Relaxed structures from a DFT study of Cr on Al's site in ScAl7N8 (Cm)

They can include metastable forms and reference structures, such as a clean host or a free molecule. Learned potentials proposed many of the starting structures, and made any amorphous part.

A periodic cell (Al27CrN32Sc4, charge +3), relaxed in r2SCAN:
64
Lattice="-5.0116 6.3218 5.4805 5.0116 6.3218 -5.4805 -5.0257 6.3218 -5.484" pbc="T T T"
Al 0.022 10.977 -8.26
N -0.649 9.476 -7.417
Al -2.507 9.42 -7.281
Cr -2.456 12.646 -7.314
N -0.67 12.644 -7.315
N -2.863 12.644 -5.616
Al 0.01 6.323 -5.466
N 1.962 6.323 -5.477
Al -5.008 9.487 -5.464
N -3.054 9.471 -5.464
Sc 0.008 9.481 -5.485
N 2.076 9.479 -5.477
Al -5.008 15.802 -5.464
N -3.054 15.818 -5.463
Al 2.568 7.897 -4.613
N -0.572 7.814 -4.483
Al -2.468 7.874 -4.533
N -5.616 7.988 -4.508
N -5.593 10.986 -4.508
Al -2.454 10.993 -4.509
N -0.604 11.154 -4.506
N -5.594 14.304 -4.508
Al -2.454 14.295 -4.509
N -5.616 17.301 -4.508
Al -4.99 7.99 -2.78
N -3.104 4.736 -2.718
Al -0.049 4.768 -2.723
N 1.989 4.857 -2.657
N 1.99 7.79 -2.658
N -3.104 7.909 -2.718
Al -0.051 7.878 -2.723
Al -4.998 11.062 -2.74
N -3.088 11.051 -2.738
Al 0.022 11.087 -2.733
Al -4.998 14.227 -2.74
N -3.088 14.238 -2.738
N -0.647 6.323 -1.918
N -5.661 9.491 -1.937
Al -2.512 12.644 -1.857
N -0.632 12.645 -1.94
Al -2.445 3.161 -1.826
N -0.513 3.172 -1.835
Al -2.531 6.323 -1.831
Al -7.519 9.547 -1.801
Al -2.446 9.484 -1.826
N -0.514 9.475 -1.835
Al -7.455 12.645 -1.838
N -5.546 12.644 -1.828
N -3.05 6.323 0.012
Sc -0.007 6.323 -0.005
Sc -5.004 9.486 -0.005
N -2.937 9.488 0.004
Sc -10.012 12.644 -0.021
N -7.944 12.644 -0.009
Al -4.968 6.323 0.093
Al -2.455 4.726 0.943
Al -2.455 7.92 0.943
Al -7.48 11.094 0.948
Al -2.443 11.07 0.868
N -5.616 7.813 0.975
N -5.584 11.153 0.998
N -3.083 4.749 2.743
Al -4.989 7.88 2.747
N -3.083 7.897 2.744

A periodic cell (Al27CrN32Sc4, charge +1, atomic moments summing to 1.8 μB), relaxed in r2SCAN:
64
Lattice="-5.0116 6.3218 5.4805 5.0116 6.3218 -5.4805 -5.0257 6.3218 -5.484" pbc="T T T"
Al 0.016 11.022 -8.23
N -0.639 9.478 -7.419
Al -2.512 9.46 -7.311
Cr -2.466 12.645 -7.314
N -0.57 12.645 -7.304
Al 0.021 6.323 -5.461
N 1.976 6.323 -5.471
Al -4.997 9.485 -5.462
N -3.042 9.479 -5.468
Sc -0.003 9.481 -5.484
N 2.067 9.482 -5.483
N -2.923 12.645 -5.519
Al -4.997 15.804 -5.462
N -3.042 15.811 -5.468
Al 2.559 7.912 -4.567
N -0.586 7.811 -4.492
Al -2.473 7.883 -4.538
N -5.607 7.995 -4.502
N -5.604 10.978 -4.502
Al -2.459 11.045 -4.53
N -0.59 11.153 -4.495
Al -2.459 14.244 -4.53
N -5.604 14.312 -4.502
N -5.607 17.294 -4.502
N -3.094 4.731 -2.725
Al -0.004 4.762 -2.733
N 1.94 4.773 -2.716
Al -4.996 7.946 -2.75
N -3.094 7.915 -2.725
Al -0.004 7.884 -2.733
N 1.94 7.873 -2.716
Al -4.995 11.051 -2.738
N -3.085 11.053 -2.735
Al 0.026 11.083 -2.733
Al -4.995 14.238 -2.739
N -3.085 14.236 -2.735
N -0.636 6.323 -1.932
N -5.651 9.489 -1.939
Al -2.513 12.644 -1.85
N -0.63 12.645 -1.939
Al -2.444 3.161 -1.83
N -0.523 3.165 -1.828
Al -2.523 6.323 -1.841
Al -7.524 9.507 -1.83
Al -2.445 9.485 -1.83
N -0.524 9.48 -1.829
Al -7.457 12.645 -1.833
N -5.543 12.645 -1.828
N -3.04 6.323 0.012
Sc -0.008 6.323 -0.005
Sc -5.016 9.486 -0.004
N -2.946 9.485 -0.003
N -7.96 12.644 -0.007
Al -4.984 6.323 0.051
Al -2.463 4.727 0.942
Al -2.463 7.919 0.942
Al -7.484 11.085 0.943
Al -2.453 11.056 0.914
N -5.602 7.814 0.985
N -5.598 11.157 0.989
Al -4.986 7.884 2.747
N -3.078 4.754 2.751
N -3.078 7.892 2.751
Sc -5.006 6.323 5.472

A periodic cell (Al27CrN32Sc4, charge -1, atomic moments summing to 3.3 μB), relaxed in r2SCAN:
64
Lattice="-5.0116 6.3218 5.4805 5.0116 6.3218 -5.4805 -5.0257 6.3218 -5.484" pbc="T T T"
Al 0.025 11.055 -8.211
N -0.643 9.485 -7.427
Al -2.528 9.479 -7.339
Cr -2.527 12.645 -7.302
N -0.363 12.645 -7.282
Al -2.528 15.81 -7.339
Al 0.028 6.323 -5.466
N 1.982 6.323 -5.472
Sc 4.994 6.323 -5.475
Al -4.991 9.491 -5.459
N -3.04 9.493 -5.471
Sc -0.004 9.489 -5.491
N 2.067 9.504 -5.496
Al -4.991 15.798 -5.459
N -3.039 15.796 -5.471
N -2.964 12.644 -5.3
Al -2.48 7.893 -4.553
N -0.608 7.81 -4.527
Al 2.544 7.93 -4.547
N -5.606 8.003 -4.498
N -5.599 10.978 -4.501
Al -2.461 11.071 -4.497
N -0.575 11.148 -4.479
Al -2.461 14.218 -4.496
N -5.599 14.311 -4.501
N -5.606 17.286 -4.498
N 1.867 4.644 -2.815
Al 0.001 4.759 -2.758
Al 0.001 7.886 -2.758
N 1.867 8.002 -2.816
N -3.073 4.71 -2.749
Al -4.986 7.913 -2.731
N -3.074 7.936 -2.748
Al -4.988 11.044 -2.743
N -3.083 11.036 -2.693
Al 0.037 11.08 -2.726
Al -4.988 14.245 -2.743
N -3.083 14.253 -2.693
N -0.679 6.323 -1.976
N -5.654 9.483 -1.947
N -0.63 12.645 -1.936
Al -2.438 3.172 -1.825
N -0.531 3.157 -1.82
Al -2.561 6.323 -1.85
Al -2.438 9.474 -1.826
N -0.531 9.489 -1.819
Al -7.456 12.645 -1.826
N -5.54 12.645 -1.833
Al -2.516 12.645 -1.843
Al -4.973 6.323 0.037
N -3.016 6.323 0.033
Sc 0.033 6.323 -0.043
Sc -5.015 9.478 -0.01
N -2.944 9.463 -0.016
N -7.984 12.645 -0.01
Al -2.452 4.736 0.944
Al -2.452 7.909 0.944
Al -2.467 11.037 0.933
Al -7.491 11.075 0.927
N -5.586 7.819 1.002
N -5.62 11.157 0.953
N -3.069 4.772 2.758
Al -4.975 7.888 2.755
N -3.069 7.873 2.758

A periodic cell (Al27CrN32Sc4, charge -3, atomic moments summing to 3.3 μB), relaxed in r2SCAN:
64
Lattice="-5.0116 6.3218 5.4805 5.0116 6.3218 -5.4805 -5.0257 6.3218 -5.484" pbc="T T T"
Al -0.003 11.055 -8.223
N -0.624 9.465 -7.443
Al -2.516 9.497 -7.342
N -0.346 12.648 -7.302
Al -2.53 15.788 -7.324
Cr -2.612 12.376 -7.199
N -3.013 9.439 -5.457
Sc -0.034 9.502 -5.5
N 2.034 9.516 -5.489
Al -4.962 9.579 -5.499
Al -4.98 15.783 -5.467
N -3.031 15.829 -5.455
Al 0.04 6.318 -5.441
N -2.949 12.723 -5.192
Al -2.477 11.091 -4.559
N -0.589 7.817 -4.53
Al -2.463 7.877 -4.542
Al 2.538 7.945 -4.528
N -5.611 8.048 -4.515
N -0.577 11.162 -4.476
N -5.592 14.306 -4.515
Al -2.451 14.269 -4.475
N -5.573 17.3 -4.54
N -5.642 10.977 -4.449
N 1.9 4.481 -2.991
N -3.117 7.945 -2.772
Al 0.023 7.897 -2.754
N 1.873 8.017 -2.805
Al -4.983 14.233 -2.766
N -3.099 4.708 -2.742
Al -5.028 7.929 -2.733
Al -4.987 11.041 -2.728
N -3.08 11.035 -2.711
Al 0.037 11.083 -2.73
N -3.087 14.267 -2.676
Al 0.097 4.797 -2.602
N -0.782 6.402 -2.017
Al -2.619 6.342 -1.851
N -5.654 9.492 -1.903
Al -2.441 9.461 -1.867
N -0.629 12.646 -1.942
Al -2.514 12.65 -1.867
N -0.566 3.109 -1.826
Al -2.451 3.179 -1.813
N -0.535 9.506 -1.831
Al -7.447 12.64 -1.817
N -5.532 12.642 -1.816
Sc 0.067 6.23 -0.125
N -2.922 9.434 -0.074
Sc -0.012 0.042 -0.001
Al -5.011 6.337 0.022
N -3.046 6.32 0.042
Sc -4.987 9.523 0.036
N -7.976 12.641 -0.002
N -3.017 12.648 -0.01
Al -2.436 7.902 0.938
Al -2.428 11.011 0.851
Al -2.476 4.74 0.96
N -5.569 7.847 1
Al -7.467 11.09 0.959
N -5.601 11.185 1.024
Al -4.962 7.892 2.749
N -3.074 4.773 2.783
N -3.056 7.852 2.767

A periodic cell (Al27CrN32Sc4, charge -2, atomic moments summing to 3.8 μB), relaxed in r2SCAN:
64
Lattice="-5.0116 6.3218 5.4805 5.0116 6.3218 -5.4805 -5.0257 6.3218 -5.484" pbc="T T T"
Al 0.021 11.051 -8.207
N -0.633 9.476 -7.423
Al -2.526 9.497 -7.338
N -0.282 12.642 -7.283
Cr -2.461 12.661 -7.271
Al -2.524 15.791 -7.339
Al 0.028 6.322 -5.466
N 1.979 6.323 -5.48
Sc 4.98 6.322 -5.466
Al -4.993 9.493 -5.461
N -3.046 9.483 -5.468
Sc 0 9.489 -5.486
N 2.068 9.511 -5.507
Al -4.993 15.797 -5.46
N -3.046 15.806 -5.469
N -3.006 12.641 -5.229
Al -2.486 7.891 -4.556
N -0.619 7.807 -4.536
Al 2.539 7.934 -4.539
N -5.607 8.008 -4.497
N -5.602 10.974 -4.5
Al -2.465 11.072 -4.511
N -0.571 11.147 -4.472
Al -2.464 14.214 -4.514
N -5.602 14.315 -4.499
N -5.61 17.281 -4.497
N 1.835 8.083 -2.858
N 1.84 4.572 -2.848
N -3.073 4.701 -2.758
Al 0.01 4.759 -2.761
N -3.072 7.944 -2.755
Al 0.008 7.886 -2.761
Al -4.99 7.913 -2.726
Al -4.981 11.047 -2.748
N -3.078 11.032 -2.69
Al 0.044 11.076 -2.721
Al -4.98 14.244 -2.748
N -3.077 14.257 -2.692
N -0.701 6.322 -1.996
Al -2.586 6.321 -1.852
N -5.643 9.492 -1.946
Al -2.512 12.645 -1.851
N -0.626 12.645 -1.933
Al -2.438 3.173 -1.829
N -0.538 3.153 -1.817
Al -2.438 9.473 -1.827
N -0.538 9.492 -1.816
Al -7.454 12.644 -1.824
N -5.536 12.645 -1.835
Sc 0.036 6.324 -0.06
Al -4.971 6.321 0.037
N -3.011 6.324 0.044
Sc -5.015 9.477 -0.006
N -2.946 9.455 -0.024
N -7.996 12.644 -0.01
Al -2.476 11.034 0.945
Al -7.497 11.075 0.924
N -5.629 11.159 0.945
Al -2.452 4.734 0.95
N -5.582 7.817 1.008
Al -2.451 7.911 0.952
N -3.063 4.779 2.768
Al -4.968 7.891 2.759
N -3.063 7.866 2.769

A periodic cell (Al27CrN32Sc4, atomic moments summing to 2.6 μB), relaxed in r2SCAN:
64
Lattice="-5.0116 6.3218 5.4805 5.0116 6.3218 -5.4805 -5.0257 6.3218 -5.484" pbc="T T T"
Al 0.022 11.041 -8.224
N -0.64 9.487 -7.423
Al -2.52 9.474 -7.328
N -0.502 12.645 -7.299
Cr -2.488 12.65 -7.3
Al 0.025 6.323 -5.46
N 1.978 6.323 -5.475
Al -4.994 9.488 -5.462
N -3.042 9.487 -5.47
Sc -0.009 9.484 -5.487
N 2.062 9.497 -5.497
Sc -5.035 12.643 -5.465
Al -4.993 15.8 -5.461
N -3.041 15.8 -5.471
N -2.964 12.641 -5.381
Al 2.551 7.924 -4.567
N -0.601 7.809 -4.506
Al -2.479 7.887 -4.549
N -5.604 7.998 -4.504
N -5.611 10.967 -4.491
Al -2.466 11.06 -4.508
N -0.586 11.152 -4.487
Al -2.467 14.225 -4.51
N -5.611 14.321 -4.491
N -5.604 17.291 -4.503
N 1.918 4.705 -2.785
Al 0.017 4.754 -2.75
Al 0.016 7.892 -2.751
N 1.917 7.947 -2.793
N -3.077 4.732 -2.734
Al -4.99 7.926 -2.744
N -3.078 7.913 -2.733
Al -4.992 11.043 -2.734
N -3.085 11.038 -2.707
Al 0.03 11.082 -2.731
Al -4.992 14.246 -2.734
N -3.085 14.249 -2.709
N -0.607 6.323 -1.937
N -5.651 9.48 -1.943
N -0.633 12.645 -1.943
Al -2.44 3.17 -1.829
N -0.524 3.164 -1.828
Al -2.506 6.323 -1.843
Al -7.531 9.496 -1.849
Al -2.439 9.474 -1.827
N -0.523 9.482 -1.827
Al -7.456 12.645 -1.83
N -5.54 12.644 -1.829
Al -2.516 12.644 -1.846
Al -4.989 6.322 0.037
N -3.033 6.323 0.013
Sc -5.02 9.482 -0.007
N -2.948 9.473 -0.013
N -7.974 12.644 -0.011
Sc -0.006 12.645 -0.007
Al -2.467 4.73 0.941
Al -2.467 7.916 0.943
Al -2.46 11.046 0.918
Al -7.489 11.08 0.931
N -5.598 7.815 0.993
N -5.611 11.158 0.975
Al -4.982 7.886 2.749
N -3.076 4.765 2.754
N -3.075 7.882 2.755

A periodic cell (Al27CrN32Sc4, charge +2, atomic moments summing to 0.9 μB), relaxed in r2SCAN:
64
Lattice="-5.0116 6.3218 5.4805 5.0116 6.3218 -5.4805 -5.0257 6.3218 -5.484" pbc="T T T"
Al 0.012 11.005 -8.234
N -0.651 9.478 -7.418
Al -2.517 9.444 -7.296
Cr -2.465 12.646 -7.31
N -0.626 12.645 -7.3
N -2.862 12.645 -5.573
N -2.942 6.324 -5.485
Al 0.014 6.324 -5.457
N 1.969 6.324 -5.47
Al -5.005 9.484 -5.458
N -3.051 9.476 -5.465
Sc -0.001 9.48 -5.483
N 2.069 9.48 -5.475
Sc -5.017 12.645 -5.487
Al -5.005 15.807 -5.459
N -3.051 15.816 -5.464
Al 2.566 7.905 -4.582
N -0.582 7.814 -4.48
Al -2.475 7.88 -4.531
N -5.609 7.991 -4.499
N -5.598 10.987 -4.505
Al -2.458 11.015 -4.517
N -0.6 11.154 -4.499
N -5.598 14.305 -4.506
Al -2.458 14.276 -4.517
N -5.609 17.3 -4.499
Al -5 7.965 -2.754
N -3.103 4.735 -2.716
Al -0.031 4.766 -2.719
N 1.953 4.83 -2.693
N 1.953 7.818 -2.693
N -3.103 7.913 -2.716
Al -0.031 7.882 -2.719
Al -5 11.058 -2.736
N -3.09 11.054 -2.735
Al 0.021 11.086 -2.73
Al -5 14.234 -2.736
N -3.09 14.238 -2.735
N -0.645 6.324 -1.913
N -5.663 9.492 -1.937
N -0.634 12.646 -1.94
Al -2.447 3.161 -1.825
N -0.522 3.167 -1.827
Al -2.53 6.324 -1.832
Al -7.529 9.525 -1.815
Al -2.448 9.487 -1.825
N -0.524 9.481 -1.827
Al -7.458 12.646 -1.832
N -5.546 12.646 -1.824
Al -2.515 12.646 -1.849
N -3.049 6.324 0.016
Sc -5.013 9.49 -0.003
N -2.943 9.49 0.005
Sc -10.024 12.646 -0.015
Al -4.976 6.324 0.075
Al -2.459 4.728 0.943
Al -2.46 7.921 0.943
Al -7.486 11.09 0.95
Al -2.446 11.065 0.897
N -5.611 7.816 0.982
N -5.593 11.155 1
N -3.083 4.751 2.747
N -3.084 7.897 2.747
Al -4.991 7.884 2.751

A periodic cell (Al27CrN32Sc4, charge +3), relaxed in r2SCAN:
64
Lattice="-5.0116 6.3218 5.4805 5.0116 6.3218 -5.4805 -5.0257 6.3218 -5.484" pbc="T T T"
Al 0.02 11.059 -8.215
N -0.63 9.499 -7.406
Al -2.516 9.472 -7.322
Al -2.43 12.643 -7.304
N -0.52 12.643 -7.307
N -2.956 6.32 -5.48
Cr 0.043 6.321 -5.469
N 1.826 6.319 -5.461
Al -4.99 9.485 -5.463
N -3.013 9.47 -5.462
Sc -0.026 9.487 -5.483
N 2.039 9.489 -5.49
N -2.968 12.642 -5.493
Al -4.991 15.798 -5.464
N -3.013 15.815 -5.461
Al -2.466 11.085 -4.551
Al -2.466 14.199 -4.551
N -0.544 7.668 -4.534
Al -2.554 7.878 -4.539
N -5.618 7.988 -4.507
Al 2.56 7.993 -4.5
N -5.609 10.971 -4.488
N -0.58 11.148 -4.497
N -5.608 14.314 -4.487
N -5.615 17.296 -4.508
Al -4.966 10.975 -2.757
Al -4.965 14.308 -2.756
N -3.072 4.724 -2.739
Al 0.06 4.764 -2.669
N 1.939 4.75 -2.725
Al -4.991 7.904 -2.736
N -3.072 7.915 -2.738
Al 0.058 7.876 -2.668
N 1.937 7.89 -2.726
N -3.085 11.043 -2.732
Al 0.028 11.082 -2.736
N -3.084 14.241 -2.732
N -0.641 6.32 -1.966
N -5.643 9.463 -1.926
Al -2.512 12.642 -1.927
N -0.65 12.642 -1.926
Al -2.439 3.164 -1.831
N -0.52 3.167 -1.838
Al -2.528 6.32 -1.844
Al -7.529 9.49 -1.841
Al -2.441 9.477 -1.831
N -0.521 9.474 -1.839
Al -7.516 12.642 -1.822
N -5.512 12.642 -1.713
Al -4.975 6.32 0.023
N -3.024 6.32 0.007
Sc -0.016 6.321 -0.002
Sc -5.037 9.475 -0.002
N -2.972 9.473 -0.009
Al -2.472 4.739 0.944
Al -2.471 7.901 0.944
Al -7.564 11.084 0.941
N -5.552 11.296 0.945
N -5.591 7.813 0.985
Al -2.45 10.969 0.98
Al -4.983 7.881 2.746
N -3.063 4.762 2.765
N -3.063 7.878 2.766
Sc -5.01 6.321 5.472

A periodic cell (Al27CrN32Sc4, charge +1, atomic moments summing to 1.8 μB), relaxed in r2SCAN:
64
Lattice="-5.0116 6.3218 5.4805 5.0116 6.3218 -5.4805 -5.0257 6.3218 -5.484" pbc="T T T"
Al 0.017 11.051 -8.22
N -0.633 9.488 -7.419
Al -2.519 9.479 -7.327
Al -2.439 12.642 -7.305
N -0.525 12.641 -7.305
Cr -0.036 6.323 -5.455
N 1.91 6.32 -5.466
Al -4.997 9.478 -5.46
N -3.033 9.478 -5.466
Sc -0.008 9.497 -5.488
N 2.058 9.483 -5.485
N -2.96 12.642 -5.486
Al -4.997 15.805 -5.46
N -3.033 15.807 -5.466
N -0.58 7.787 -4.49
Al -2.499 7.893 -4.535
Al 2.541 7.925 -4.533
N -5.614 7.979 -4.506
N -5.609 10.964 -4.493
Al -2.471 11.08 -4.541
N -0.587 11.155 -4.492
Al -2.47 14.204 -4.542
N -5.608 14.317 -4.495
N -5.614 17.304 -4.506
N -3.08 4.728 -2.731
Al 0.049 4.762 -2.701
N 1.943 4.754 -2.723
Al -4.995 7.91 -2.739
N -3.08 7.912 -2.731
Al 0.048 7.879 -2.701
N 1.942 7.887 -2.723
Al -4.977 11.013 -2.747
N -3.08 11.045 -2.729
Al 0.022 11.082 -2.732
N -3.08 14.239 -2.729
Al -4.976 14.269 -2.748
N -0.63 6.321 -1.94
N -5.645 9.472 -1.937
Al -2.528 12.642 -1.856
N -0.643 12.642 -1.924
Al -2.44 3.161 -1.829
N -0.523 3.162 -1.83
Al -2.515 6.32 -1.84
Al -7.531 9.483 -1.846
Al -2.442 9.48 -1.829
N -0.524 9.478 -1.829
Al -7.473 12.642 -1.84
N -5.529 12.641 -1.827
Al -4.981 6.321 0.026
N -3.029 6.32 0.016
Sc -0.008 6.318 0.003
Sc -5.02 9.468 -0.007
N -2.953 9.479 -0.003
Sc -10.009 12.641 -0.011
N -7.93 12.643 -0.005
Al -2.468 4.727 0.945
Al -2.467 7.912 0.945
Al -2.471 11.036 0.948
Al -7.51 11.071 0.945
N -5.598 7.809 0.988
N -5.59 11.181 0.989
Al -4.989 7.879 2.748
N -3.076 4.757 2.76
N -3.075 7.883 2.76

A periodic cell (Al27CrN32Sc4, charge -1, atomic moments summing to 3.2 μB), relaxed in r2SCAN:
64
Lattice="-5.0116 6.3218 5.4805 5.0116 6.3218 -5.4805 -5.0257 6.3218 -5.484" pbc="T T T"
Al 0.012 11.047 -8.198
N -0.65 9.481 -7.431
Al -2.524 9.475 -7.325
Al -2.452 12.642 -7.302
N -0.54 12.643 -7.299
Sc -0.013 9.423 -5.482
Al -4.994 9.461 -5.456
N -3.049 9.476 -5.47
N 2.069 9.469 -5.475
N -2.955 12.642 -5.477
Al -4.993 15.823 -5.457
N -3.047 15.808 -5.47
Sc -5.03 12.643 -5.443
Al -2.48 7.893 -4.513
Al 2.555 7.903 -4.537
N -5.59 7.978 -4.484
N -5.615 10.938 -4.522
Al -2.461 11.065 -4.547
N -0.583 11.144 -4.515
Al -2.46 14.218 -4.548
N -5.614 14.348 -4.52
N -5.588 17.306 -4.483
N -0.645 7.891 -4.379
Al -4.992 11.031 -2.762
Al 0.019 11.071 -2.754
Al -4.992 14.254 -2.76
N -3.098 4.728 -2.698
Al 0.027 4.752 -2.691
N 1.939 4.755 -2.714
Al -5 7.917 -2.719
N -3.099 7.913 -2.698
Al 0.026 7.888 -2.693
N 1.94 7.886 -2.715
N -3.075 11.04 -2.739
N -3.074 14.244 -2.74
N -5.662 9.483 -1.951
N -5.583 12.642 -2.038
N -0.617 12.642 -1.967
N -0.623 6.32 -1.888
Al -7.462 12.643 -1.87
Al -2.505 12.642 -1.853
N -0.526 3.137 -1.802
Al -2.439 3.153 -1.817
Al -2.508 6.321 -1.827
Al -7.536 9.489 -1.846
Al -2.437 9.486 -1.818
N -0.524 9.501 -1.801
Cr -4.999 12.637 -0.061
Al -4.986 6.319 0.025
N -3.033 6.322 0.025
Sc -5.024 9.535 -0.001
N -2.942 9.495 0.004
N -7.933 12.642 -0.018
N -2.914 12.641 0
Al -2.468 4.715 0.937
Al -2.467 7.928 0.939
Al -2.454 11.059 0.944
N -5.595 7.817 0.965
Al -7.492 11.069 0.967
N -5.656 11.069 1.103
N -3.091 4.745 2.742
Al -4.992 7.89 2.726
N -3.091 7.897 2.744
Sc -5.008 6.32 5.46

A periodic cell (Al27CrN32Sc4, charge -3, atomic moments summing to 3.2 μB), relaxed in r2SCAN:
64
Lattice="-5.0116 6.3218 5.4805 5.0116 6.3218 -5.4805 -5.0257 6.3218 -5.484" pbc="T T T"
Al 0.011 11.037 -8.189
N -0.668 9.486 -7.428
Al -2.538 9.476 -7.336
Al -2.458 12.642 -7.32
N -0.548 12.636 -7.31
Al -2.549 15.797 -7.319
Sc 0.003 9.36 -5.493
N -3.05 9.481 -5.49
N 2.097 9.48 -5.463
N -2.933 12.646 -5.491
Al -5.005 15.803 -5.459
N -3.079 15.8 -5.476
N 2.403 6.35 -5.443
Al -4.98 9.494 -5.426
Sc -5.007 12.624 -5.41
Al -2.43 11.054 -4.579
N -0.555 11.125 -4.557
Al -2.434 14.238 -4.561
Al -2.513 7.858 -4.536
Al 2.609 7.939 -4.511
N -5.547 8.03 -4.454
N -5.599 14.327 -4.512
N -5.572 17.256 -4.458
N -0.691 7.871 -4.396
N -5.586 10.953 -4.443
N -3.017 11.033 -2.791
Al 0.01 11.065 -2.779
N -3.114 4.727 -2.672
Al -0.003 4.764 -2.715
N 1.921 4.756 -2.73
Al -4.991 7.92 -2.704
N -3.097 7.905 -2.685
Al -0.002 7.87 -2.725
N 1.914 7.877 -2.726
Al -5.008 14.242 -2.734
N -3.071 14.246 -2.749
Al -4.96 11.065 -2.579
N -5.717 12.694 -2.068
N -5.716 9.437 -1.96
N -0.614 12.644 -2.033
N -0.623 6.321 -1.859
Al -2.511 12.626 -1.851
N -0.528 3.146 -1.783
Al -2.435 3.155 -1.813
Al -2.506 6.317 -1.813
Al -2.437 9.491 -1.822
N -0.525 9.496 -1.813
Al -7.534 12.65 -1.834
Cr -4.782 12.568 -0.155
Sc -4.981 9.678 -0.06
Al -4.983 6.333 0.021
N -3.025 6.308 0.038
N -2.875 9.449 0.007
N -8.09 12.642 -0.012
Sc -0.187 12.644 -0.022
N -5.58 7.842 0.936
Al -2.446 11.035 0.925
Al -2.44 4.717 0.971
Al -2.454 7.906 0.952
Al -7.547 11.095 0.952
N -5.744 11.098 1.126
N -3.115 4.729 2.749
Al -5.005 7.906 2.699
N -3.12 7.916 2.736

A periodic cell (Al27CrN32Sc4, charge -2, atomic moments summing to 3.8 μB), relaxed in r2SCAN:
64
Lattice="-5.0116 6.3218 5.4805 5.0116 6.3218 -5.4805 -5.0257 6.3218 -5.484" pbc="T T T"
Al 0.019 11.036 -8.186
N -0.66 9.477 -7.426
Al -2.53 9.476 -7.326
Al -2.456 12.643 -7.311
N -0.545 12.642 -7.302
Al -2.528 15.807 -7.324
N 2.362 6.32 -5.469
Sc -0.006 9.379 -5.486
Al -4.987 9.477 -5.456
N -3.058 9.487 -5.48
N 2.085 9.473 -5.473
N -2.945 12.643 -5.481
Al -4.987 15.808 -5.455
N -3.057 15.797 -5.479
Sc -5.02 12.642 -5.44
Al -2.453 11.058 -4.553
Al -2.454 14.226 -4.552
Al -2.522 7.871 -4.531
Al 2.591 7.92 -4.528
N -5.561 8.025 -4.458
N -5.609 10.949 -4.514
N -0.577 11.13 -4.534
N -5.609 14.335 -4.514
N -5.561 17.261 -4.457
N -0.701 7.894 -4.379
Al 0.025 11.065 -2.77
N -3.102 4.73 -2.683
Al 0.011 4.76 -2.717
N 1.932 4.756 -2.721
Al -4.993 7.926 -2.706
N -3.102 7.912 -2.683
Al 0.01 7.88 -2.717
N 1.931 7.886 -2.721
N -3.074 11.042 -2.745
Al -5.005 11.052 -2.736
Al -5.006 14.232 -2.735
N -3.075 14.242 -2.744
N -5.65 12.641 -2.057
N -0.601 12.642 -2.024
N -0.624 6.32 -1.882
N -5.67 9.485 -1.946
Al -2.484 12.642 -1.862
N -0.527 3.139 -1.803
Al -2.438 3.154 -1.819
Al -2.508 6.321 -1.822
Al -2.437 9.487 -1.818
N -0.526 9.502 -1.802
Al -7.491 12.641 -1.835
Al -4.989 6.32 0.025
N -3.034 6.32 0.031
N -2.927 9.488 0.008
Sc -5.018 9.582 -0.005
N -8.062 12.642 -0.013
Cr -4.846 12.643 -0.031
Sc -0.151 12.643 -0.019
Al -2.461 4.717 0.945
N -5.589 7.832 0.947
Al -2.461 7.923 0.945
Al -2.421 11.042 0.952
Al -7.533 11.092 0.95
N -5.712 11.068 1.1
N -3.097 4.732 2.741
Al -4.987 7.897 2.711
N -3.097 7.906 2.741

A periodic cell (Al27CrN32Sc4, atomic moments summing to 2.6 μB), relaxed in r2SCAN:
64
Lattice="-5.0116 6.3218 5.4805 5.0116 6.3218 -5.4805 -5.0257 6.3218 -5.484" pbc="T T T"
Al 0.012 11.05 -8.206
N -0.636 9.478 -7.421
Al -2.518 9.476 -7.325
Al -2.444 12.642 -7.298
N -0.533 12.642 -7.298
N 1.967 6.32 -5.478
Al -4.995 9.459 -5.461
N -3.036 9.471 -5.465
Sc -0.015 9.468 -5.476
N 2.055 9.47 -5.48
Sc -5.033 12.642 -5.452
N -2.958 12.642 -5.477
Al -4.995 15.825 -5.46
N -3.037 15.813 -5.465
Al -2.473 7.894 -4.514
Al 2.538 7.901 -4.538
N -5.605 7.966 -4.497
N -5.617 10.937 -4.521
Al -2.467 11.072 -4.544
N -0.586 11.153 -4.5
Al -2.467 14.212 -4.544
N -5.617 14.346 -4.52
N -5.605 17.318 -4.496
N -0.603 7.836 -4.412
Al -4.979 11.019 -2.778
Al -4.979 14.265 -2.777
N -3.091 4.729 -2.713
Al 0.042 4.76 -2.689
N 1.947 4.755 -2.714
Al -4.999 7.912 -2.727
N -3.091 7.912 -2.713
Al 0.042 7.882 -2.687
N 1.947 7.885 -2.714
N -3.075 11.042 -2.737
Al 0.018 11.078 -2.737
N -3.075 14.242 -2.737
N -5.549 12.641 -1.984
N -0.622 6.32 -1.9
N -5.648 9.483 -1.943
Al -7.458 12.641 -1.878
N -0.633 12.642 -1.934
N -0.526 3.149 -1.815
Al -2.442 3.156 -1.822
Al -2.508 6.32 -1.831
Al -7.529 9.486 -1.845
Al -2.442 9.484 -1.822
N -0.525 9.492 -1.813
Al -2.525 12.642 -1.845
Al -4.98 6.321 0.025
N -3.03 6.32 0.021
Sc -5.027 9.497 0.003
N -2.956 9.492 0
Sc -9.988 12.642 -0.018
N -7.887 12.642 -0.021
Cr -5.092 12.642 -0.035
Al -2.471 4.716 0.937
Al -2.471 7.925 0.937
Al -2.473 11.061 0.942
N -5.597 7.811 0.979
Al -7.485 11.068 0.966
N -5.616 11.126 1.067
N -3.085 4.747 2.749
Al -4.993 7.884 2.742
N -3.085 7.892 2.749
